Relaxed structures from a DFT study of CHCCH2O adsorbed on Co(0001)

They can include metastable forms and reference structures, such as a clean host or a free molecule. Learned potentials proposed many of the starting structures, and made any amorphous part.

A slab (C3Co64H3O, net moment 103.7 μB), relaxed in rev-vdW-DF2 with the first 32 atoms held:
71
Lattice="9.913 0 0 -4.9565 8.5849 0 0 0 22.5" pbc="T T F"
Co 0 1.431 6
Co 2.478 1.431 6
Co 4.957 1.431 6
Co 7.435 1.431 6
Co -1.239 3.577 6
Co 1.239 3.577 6
Co 3.717 3.577 6
Co 6.196 3.577 6
Co -2.478 5.723 6
Co 0 5.723 6
Co 2.478 5.723 6
Co 4.957 5.723 6
Co -3.717 7.87 6
Co -1.239 7.87 6
Co 1.239 7.87 6
Co 3.717 7.87 6
Co 1.239 0.715 8.001
Co 3.717 0.715 8.001
Co 6.196 0.715 8.001
Co 8.674 0.715 8.001
Co 0 2.862 8.001
Co 2.478 2.862 8.001
Co 4.957 2.862 8.001
Co 7.435 2.862 8.001
Co -1.239 5.008 8.001
Co 1.239 5.008 8.001
Co 3.717 5.008 8.001
Co 6.196 5.008 8.001
Co -2.478 7.154 8.001
Co 0 7.154 8.001
Co 2.478 7.154 8.001
Co 4.957 7.154 8.001
Co 0.006 1.429 10.031
Co 2.462 1.432 10.046
Co 4.965 1.436 10.03
Co 7.444 1.433 10.031
Co -1.245 3.577 10.031
Co 1.227 3.579 10.007
Co 3.728 3.572 10.05
Co 6.197 3.576 10.044
Co 0.001 5.721 10.034
Co 2.488 5.712 10.045
Co 4.96 5.712 10.042
Co -1.242 7.859 10.039
Co 1.247 7.867 10.021
Co 3.725 7.868 10.028
Co -2.477 5.736 10.055
Co -3.707 7.87 10.071
Co 3.751 0.716 11.96
Co 6.222 0.701 11.957
Co 8.682 0.709 11.966
Co -0.003 2.864 11.956
Co 2.413 2.912 11.992
Co 7.441 2.853 11.976
Co -1.232 5.007 11.976
Co 1.225 5.019 11.966
Co 3.732 5 12.04
Co 6.22 5.015 11.976
Co 0.041 7.147 11.96
Co 2.488 7.146 11.966
Co 4.933 7.128 11.96
Co 1.196 0.709 12.059
Co 5.013 2.842 12.082
Co -2.446 7.163 12.081
C 3.569 2.171 13.402
O 2.399 0.105 13.518
C 3.694 3.549 13.454
C 3.087 1.094 14.346
H 3.653 4.145 14.378
H 3.912 0.596 14.88
H 2.36 1.496 15.076

A slab (C3Co64H3O, net moment 103.6 μB), relaxed in rev-vdW-DF2 with the first 32 atoms held:
71
Lattice="9.913 0 0 -4.9565 8.5849 0 0 0 22.5" pbc="T T F"
Co 0 1.431 6
Co 2.478 1.431 6
Co 4.957 1.431 6
Co 7.435 1.431 6
Co -1.239 3.577 6
Co 1.239 3.577 6
Co 3.717 3.577 6
Co 6.196 3.577 6
Co -2.478 5.723 6
Co 0 5.723 6
Co 2.478 5.723 6
Co 4.957 5.723 6
Co -3.717 7.87 6
Co -1.239 7.87 6
Co 1.239 7.87 6
Co 3.717 7.87 6
Co 1.239 0.715 8.001
Co 3.717 0.715 8.001
Co 6.196 0.715 8.001
Co 8.674 0.715 8.001
Co 0 2.862 8.001
Co 2.478 2.862 8.001
Co 4.957 2.862 8.001
Co 7.435 2.862 8.001
Co -1.239 5.008 8.001
Co 1.239 5.008 8.001
Co 3.717 5.008 8.001
Co 6.196 5.008 8.001
Co -2.478 7.154 8.001
Co 0 7.154 8.001
Co 2.478 7.154 8.001
Co 4.957 7.154 8.001
Co 2.482 1.426 10.033
Co 4.97 1.432 10.03
Co 7.452 1.428 10.039
Co 1.25 3.577 10.033
Co 3.723 3.573 10.03
Co 6.209 3.576 10.044
Co -2.475 5.704 10.046
Co 2.485 5.723 10.025
Co 4.973 5.711 10.04
Co -3.721 7.874 10.036
Co -1.23 7.871 10.018
Co 1.247 7.869 10.024
Co 3.719 7.879 10.036
Co 0.011 1.429 10.066
Co -1.228 3.589 10.054
Co -0.005 5.717 10.052
Co -2.458 7.191 11.945
Co 3.746 0.723 11.958
Co 6.214 0.716 11.969
Co 7.456 2.822 11.966
Co 0.011 2.888 11.976
Co 2.479 2.856 11.973
Co 4.961 2.858 11.97
Co 1.242 5.008 11.969
Co 3.703 4.994 11.964
Co 6.154 4.965 12.04
Co 2.459 7.139 11.968
Co 4.873 7.103 11.995
Co 0.03 7.179 11.955
Co 8.711 0.711 12.051
Co 1.282 0.751 12.088
Co -1.21 5.031 12.08
C -3.794 7.74 13.389
O -2.584 5.692 13.476
C 4.98 8.527 13.472
C -3.086 6.779 14.319
H 9.423 0.186 14.414
H -2.235 7.243 14.844
H 6.126 6.341 15.052

A slab (C3Co64H3O, net moment 103.5 μB), relaxed in rev-vdW-DF2 with the first 32 atoms held:
71
Lattice="9.913 0 0 -4.9565 8.5849 0 0 0 22.5" pbc="T T F"
Co 0 1.431 6
Co 2.478 1.431 6
Co 4.957 1.431 6
Co 7.435 1.431 6
Co -1.239 3.577 6
Co 1.239 3.577 6
Co 3.717 3.577 6
Co 6.196 3.577 6
Co -2.478 5.723 6
Co 0 5.723 6
Co 2.478 5.723 6
Co 4.957 5.723 6
Co -3.717 7.87 6
Co -1.239 7.87 6
Co 1.239 7.87 6
Co 3.717 7.87 6
Co 1.239 0.715 8.001
Co 3.717 0.715 8.001
Co 6.196 0.715 8.001
Co 8.674 0.715 8.001
Co 0 2.862 8.001
Co 2.478 2.862 8.001
Co 4.957 2.862 8.001
Co 7.435 2.862 8.001
Co -1.239 5.008 8.001
Co 1.239 5.008 8.001
Co 3.717 5.008 8.001
Co 6.196 5.008 8.001
Co -2.478 7.154 8.001
Co 0 7.154 8.001
Co 2.478 7.154 8.001
Co 4.957 7.154 8.001
Co 2.484 1.428 10.027
Co 4.96 1.428 10.021
Co 7.45 1.42 10.037
Co -1.212 3.576 10.046
Co 1.245 3.574 10.028
Co 3.722 3.578 10.029
Co 6.199 3.584 10.031
Co 0.023 5.724 10.007
Co 2.495 5.724 10.03
Co 4.966 5.721 10.046
Co -3.711 7.857 10.042
Co -1.239 7.856 10.045
Co 1.248 7.867 10.032
Co 0.003 1.43 10.069
Co -2.48 5.717 10.051
Co 3.728 7.881 10.055
Co 1.274 0.688 11.961
Co 3.717 0.705 11.966
Co 6.165 0.71 11.956
Co 4.939 2.846 11.957
Co 2.481 2.853 11.963
Co 7.412 2.863 11.961
Co 1.25 5.007 11.956
Co 3.718 5 11.975
Co -1.166 5.062 11.992
Co -2.485 7.146 12.043
Co 0.024 7.165 11.964
Co 2.479 7.153 11.975
Co 4.941 7.161 11.977
Co 8.654 0.724 12.079
Co 0.054 2.853 12.056
Co 6.146 4.985 12.085
C -2.328 4.317 13.404
O -1.161 2.252 13.512
C -2.442 5.697 13.455
C -1.845 3.24 14.346
H -2.393 6.29 14.38
H 7.244 2.741 14.881
H -1.114 3.638 15.073

A slab (C3Co64H3O, net moment 103.9 μB), relaxed in rev-vdW-DF2 with the first 32 atoms held:
71
Lattice="9.913 0 0 -4.9565 8.5849 0 0 0 22.5" pbc="T T F"
Co 0 1.431 6
Co 2.478 1.431 6
Co 4.957 1.431 6
Co 7.435 1.431 6
Co -1.239 3.577 6
Co 1.239 3.577 6
Co 3.717 3.577 6
Co 6.196 3.577 6
Co -2.478 5.723 6
Co 0 5.723 6
Co 2.478 5.723 6
Co 4.957 5.723 6
Co -3.717 7.87 6
Co -1.239 7.87 6
Co 1.239 7.87 6
Co 3.717 7.87 6
Co 1.239 0.715 8.001
Co 3.717 0.715 8.001
Co 6.196 0.715 8.001
Co 8.674 0.715 8.001
Co 0 2.862 8.001
Co 2.478 2.862 8.001
Co 4.957 2.862 8.001
Co 7.435 2.862 8.001
Co -1.239 5.008 8.001
Co 1.239 5.008 8.001
Co 3.717 5.008 8.001
Co 6.196 5.008 8.001
Co -2.478 7.154 8.001
Co 0 7.154 8.001
Co 2.478 7.154 8.001
Co 4.957 7.154 8.001
Co 2.489 1.414 10.049
Co 4.953 1.417 10.04
Co 7.441 1.43 10.026
Co -1.235 3.575 10.026
Co 1.243 3.579 10.019
Co 3.732 3.582 10.038
Co 6.206 3.587 10.037
Co -2.484 5.718 10.038
Co -0.001 5.724 10.031
Co 2.485 5.719 10.033
Co -1.239 7.869 10.045
Co 1.244 7.864 10.032
Co 3.72 7.87 10.032
Co 0.019 1.426 10.054
Co 4.956 5.72 10.064
Co -3.715 7.883 10.054
Co 3.767 0.672 12.046
Co 6.22 0.701 11.966
Co 8.682 0.717 11.969
Co 5.049 2.811 11.996
Co 7.464 2.846 11.969
Co -0.019 2.889 11.957
Co 2.466 2.899 11.95
Co -1.249 5.007 11.97
Co 1.22 5.018 11.957
Co -2.488 7.115 11.965
Co 0.006 7.151 11.973
Co 2.485 7.15 11.973
Co 4.956 7.182 11.974
Co 1.22 0.738 12.079
Co 3.684 5.047 12.09
Co 6.168 5.004 12.052
C 3.807 3.45 13.39
O 2.595 1.405 13.48
C 4.942 4.241 13.472
C 3.1 2.49 14.322
H 5.456 4.493 14.411
H 2.251 2.954 14.85
H 3.803 2.053 15.054

A slab (C3Co64H3O, net moment 103.7 μB), relaxed in rev-vdW-DF2 with the first 32 atoms held:
71
Lattice="9.913 0 0 -4.9565 8.5849 0 0 0 22.5" pbc="T T F"
Co 0 1.431 6
Co 2.478 1.431 6
Co 4.957 1.431 6
Co 7.435 1.431 6
Co -1.239 3.577 6
Co 1.239 3.577 6
Co 3.717 3.577 6
Co 6.196 3.577 6
Co -2.478 5.723 6
Co 0 5.723 6
Co 2.478 5.723 6
Co 4.957 5.723 6
Co -3.717 7.87 6
Co -1.239 7.87 6
Co 1.239 7.87 6
Co 3.717 7.87 6
Co 1.239 0.715 8.001
Co 3.717 0.715 8.001
Co 6.196 0.715 8.001
Co 8.674 0.715 8.001
Co 0 2.862 8.001
Co 2.478 2.862 8.001
Co 4.957 2.862 8.001
Co 7.435 2.862 8.001
Co -1.239 5.008 8.001
Co 1.239 5.008 8.001
Co 3.717 5.008 8.001
Co 6.196 5.008 8.001
Co -2.478 7.154 8.001
Co 0 7.154 8.001
Co 2.478 7.154 8.001
Co 4.957 7.154 8.001
Co 0.006 1.429 10.034
Co 2.485 1.421 10.032
Co 7.445 1.423 10.019
Co -1.222 3.578 10.037
Co 6.191 3.583 10.048
Co -2.489 5.714 10.041
Co 0.017 5.716 10.035
Co 2.476 5.709 10.039
Co 4.959 5.713 10.045
Co -3.714 7.866 10.031
Co -1.232 7.864 10.025
Co 1.245 7.864 10.024
Co 3.721 7.857 10.031
Co 4.967 1.44 10.053
Co 1.242 3.568 10.067
Co 3.734 3.563 10.053
Co 1.244 0.716 11.974
Co 3.727 0.713 11.969
Co 6.215 0.678 11.955
Co 8.677 0.686 11.958
Co 2.504 2.839 11.975
Co 7.465 2.823 11.952
Co 3.68 5.011 11.966
Co -1.231 5.108 11.996
Co 6.182 5.064 12.041
Co 2.475 7.137 11.969
Co -2.476 7.173 11.966
Co 0.004 7.179 11.966
Co 4.96 7.154 11.971
Co 0.017 2.803 12.09
Co 4.968 2.829 12.078
Co 1.224 4.978 12.055
C -1.301 3.705 13.39
O 6.236 3.685 13.474
C -0.053 4.305 13.471
C 7.426 3.58 14.32
H 0.414 4.636 14.409
H 7.4 2.615 14.851
H -2.515 4.412 15.046
